Relaxed point defects in PdGe64 (R-3m)

Each is one defect in a periodic cell, named by the atoms that it adds and removes. Nearby atoms may have rearranged, and its site needn't be the most stable one. Unless it was free, the lattice is the bulk crystal's, which may come from another functional.

One interstitial Cl atom (ClGe64Pd, charge -1), loosely relaxed in r2SCAN:
66
Lattice="8.0602 4.6536 6.5719 -8.0602 4.6536 6.5719 0 -9.3071 6.5719" pbc="T T T"
Ge 0.027 -2.376 2.902
Ge 1.98 1.139 2.944
Ge -2.092 1.04 2.991
Ge -0.029 -0.062 3.744
Ge 0.829 -6.288 5.963
Ge 6.176 3.287 6.041
Ge 2.287 -3.238 6.123
Ge -1.967 3.468 6.12
Ge -1.988 -3.413 6.208
Ge -4.068 0.03 6.241
Ge -0.004 -0.023 6.205
Ge 4.108 0.111 6.209
Ge -6.047 3.472 6.166
Ge 2.005 3.488 6.186
Ge -2.069 -1.125 7.043
Ge 2.099 -1.011 7.032
Ge 0.001 2.294 7.001
Ge -4.012 2.359 6.998
Ge 4.071 2.415 7.03
Cl -1.461 -6.338 7.084
Ge 0.243 -4.149 7.058
Ge -4.008 -4.695 9.45
Ge -2.032 5.725 9.403
Ge 4.037 -4.696 9.453
Ge 0.048 -4.595 9.483
Ge -6.059 -1.221 9.451
Ge -2.044 -1.176 9.501
Ge 2.017 -1.18 9.488
Ge 6.026 -1.196 9.535
Ge -4.018 2.339 9.46
Ge 0.004 2.292 9.467
Ge 4.057 2.319 9.499
Ge 1.981 5.764 9.487
Ge -1.976 -5.867 10.23
Ge 2.016 -5.828 10.298
Ge -4.06 -2.376 10.303
Ge 3.999 -2.387 10.318
Ge -0.027 -2.311 10.342
Ge -6.01 1.124 10.273
Ge 2.027 1.139 10.285
Ge 6.063 1.145 10.318
Ge -2.027 1.155 10.305
Ge -4.059 4.643 10.328
Ge -0.035 4.601 10.312
Ge 3.956 4.602 10.387
Ge 2.067 1.141 12.736
Ge -4.047 -2.389 12.765
Ge 3.826 -2.428 12.771
Ge -0.075 -2.29 12.787
Ge -1.997 1.165 12.771
Ge 0.02 4.529 12.774
Ge -2.04 -3.553 13.535
Ge -6.08 -3.517 13.641
Ge 1.84 -3.531 13.606
Ge -4.002 -0.034 13.563
Ge 0.02 0.027 13.59
Ge 4.049 -0.05 13.554
Ge 2.033 3.423 13.583
Ge -2.046 3.469 13.638
Ge 0.071 6.831 13.583
Ge 5.618 -3.837 13.719
Ge 0.031 -0.026 16.049
Ge -2.007 -1.265 16.745
Ge 2.034 -1.21 16.849
Ge -0.022 2.295 16.911
Pd -0.243 0.552 18.982

One interstitial Cl atom (ClGe64Pd, charge +1), loosely relaxed in r2SCAN:
66
Lattice="8.0602 4.6536 6.5719 -8.0602 4.6536 6.5719 0 -9.3071 6.5719" pbc="T T T"
Ge -0.033 -2.367 2.921
Ge -2.001 1.174 2.884
Ge 2.148 1 3.079
Ge -0.004 -0.037 3.7
Ge -0.628 -6.457 5.979
Ge -6.169 3.247 6.07
Ge 1.984 -3.481 6.179
Ge -2.255 -3.255 6.166
Ge -0.022 -0.009 6.168
Ge -4.105 0.1 6.18
Ge -2.001 3.493 6.173
Ge 1.991 3.461 6.18
Ge 6.049 3.464 6.158
Ge 4.056 -0.006 6.311
Ge -0.23 -4.232 7.02
Ge 1.993 -1.164 7.012
Ge -2.114 -0.999 7.028
Ge -0.02 2.296 7.008
Ge 4.006 2.344 7.033
Ge -4.04 2.403 7.047
Cl 1.148 -6.605 7.533
Ge 2.018 5.716 9.424
Ge -4.051 -4.682 9.458
Ge 3.992 -4.691 9.481
Ge -0.032 -4.611 9.508
Ge -6.011 -1.15 9.473
Ge -2.037 -1.161 9.484
Ge 1.985 -1.162 9.47
Ge 6.007 -1.202 9.53
Ge -4.035 2.315 9.519
Ge -0.026 2.286 9.47
Ge 4.005 2.322 9.479
Ge -1.995 5.768 9.483
Ge 1.993 -5.871 10.304
Ge -2.033 -5.813 10.282
Ge -4.035 -2.37 10.291
Ge 3.971 -2.365 10.294
Ge -0.025 -2.3 10.333
Ge -2.037 1.138 10.319
Ge -6.064 1.163 10.299
Ge 1.993 1.154 10.307
Ge 5.994 1.155 10.3
Ge 0.002 4.598 10.303
Ge 4.05 4.645 10.288
Ge -3.919 4.569 10.462
Pd -7.568 -4.044 12.123
Ge -3.907 -2.396 12.742
Ge 3.947 -2.371 12.748
Ge 0.024 -2.314 12.78
Ge -2.087 1.116 12.78
Ge 1.981 1.158 12.769
Ge -0.051 4.553 12.772
Ge -1.928 -3.511 13.588
Ge 1.976 -3.539 13.56
Ge 5.964 -3.514 13.566
Ge -4.09 -0.073 13.593
Ge -0.039 0.003 13.574
Ge 3.97 -0.031 13.574
Ge -2.044 3.415 13.645
Ge 2.004 3.485 13.584
Ge -0.099 6.848 13.615
Ge -5.597 -3.876 13.76
Ge -0.017 -0.089 16.03
Ge 2.016 -1.278 16.761
Ge -2.052 -1.212 16.845
Ge 0.045 2.307 16.798

One interstitial Cl atom (ClGe64Pd, atomic moments summing to 0.7 μB), loosely relaxed in r2SCAN:
66
Lattice="8.0602 4.6536 6.5719 -8.0602 4.6536 6.5719 0 -9.3071 6.5719" pbc="T T T"
Ge 0.01 -2.366 2.892
Ge -2.072 1.133 2.904
Ge 2.121 1.101 2.964
Ge 0.002 -0.063 3.731
Ge -0.144 -6.792 5.977
Ge -2.029 -3.461 6.149
Ge 2.042 -3.452 6.142
Ge -5.913 3.358 6.134
Ge 5.918 3.437 6.125
Ge -4.037 -0.014 6.161
Ge -0.008 -0.019 6.176
Ge 4.033 -0.018 6.188
Ge -2.001 3.513 6.181
Ge 2.029 3.496 6.195
Ge 0.019 -4.518 7.005
Ge -2.024 -1.156 7.008
Ge 2.011 -1.15 6.995
Ge 0.005 2.319 6.984
Ge 3.985 2.279 7.049
Ge -3.928 2.28 7.059
Cl 0.009 -6.985 8.577
Ge -4.036 -4.644 9.438
Ge 4.036 -4.645 9.431
Ge -6.032 -1.148 9.411
Ge 2.007 -1.138 9.446
Ge 6.014 -1.144 9.401
Ge 0.004 2.323 9.447
Ge -2.003 5.808 9.437
Ge 2.015 5.803 9.428
Ge 0.023 -4.546 9.532
Ge -2.03 -1.15 9.464
Ge -4.001 2.308 9.506
Ge 4.026 2.32 9.495
Ge -4.045 -2.326 10.247
Ge 4.017 -2.316 10.226
Ge 0.007 4.658 10.241
Ge -2.043 -5.786 10.308
Ge 2.07 -5.803 10.325
Ge -0.008 -2.238 10.32
Ge -1.997 1.15 10.296
Ge -6.033 1.151 10.267
Ge 2.015 1.165 10.282
Ge 6.046 1.153 10.268
Ge -3.951 4.613 10.326
Ge 3.989 4.637 10.289
Ge -4.019 -2.317 12.698
Ge 3.934 -2.311 12.667
Ge 2.005 1.164 12.743
Ge -0.015 4.626 12.696
Ge -0.019 -2.295 12.762
Ge -2 1.152 12.755
Ge 5.89 -3.47 13.54
Ge -4.033 0.003 13.545
Ge 4.034 0.004 13.549
Ge -2.029 3.484 13.542
Ge 2.019 3.5 13.544
Ge -5.925 -3.537 13.607
Ge -2.022 -3.478 13.561
Ge 1.973 -3.486 13.551
Ge 0.006 -0.002 13.611
Ge 0.027 6.916 13.583
Ge 0.004 -0.01 16.073
Ge -0.015 2.371 16.715
Ge -2.039 -1.181 16.823
Ge 2.044 -1.194 16.83
Pd 0.031 0.052 19.344
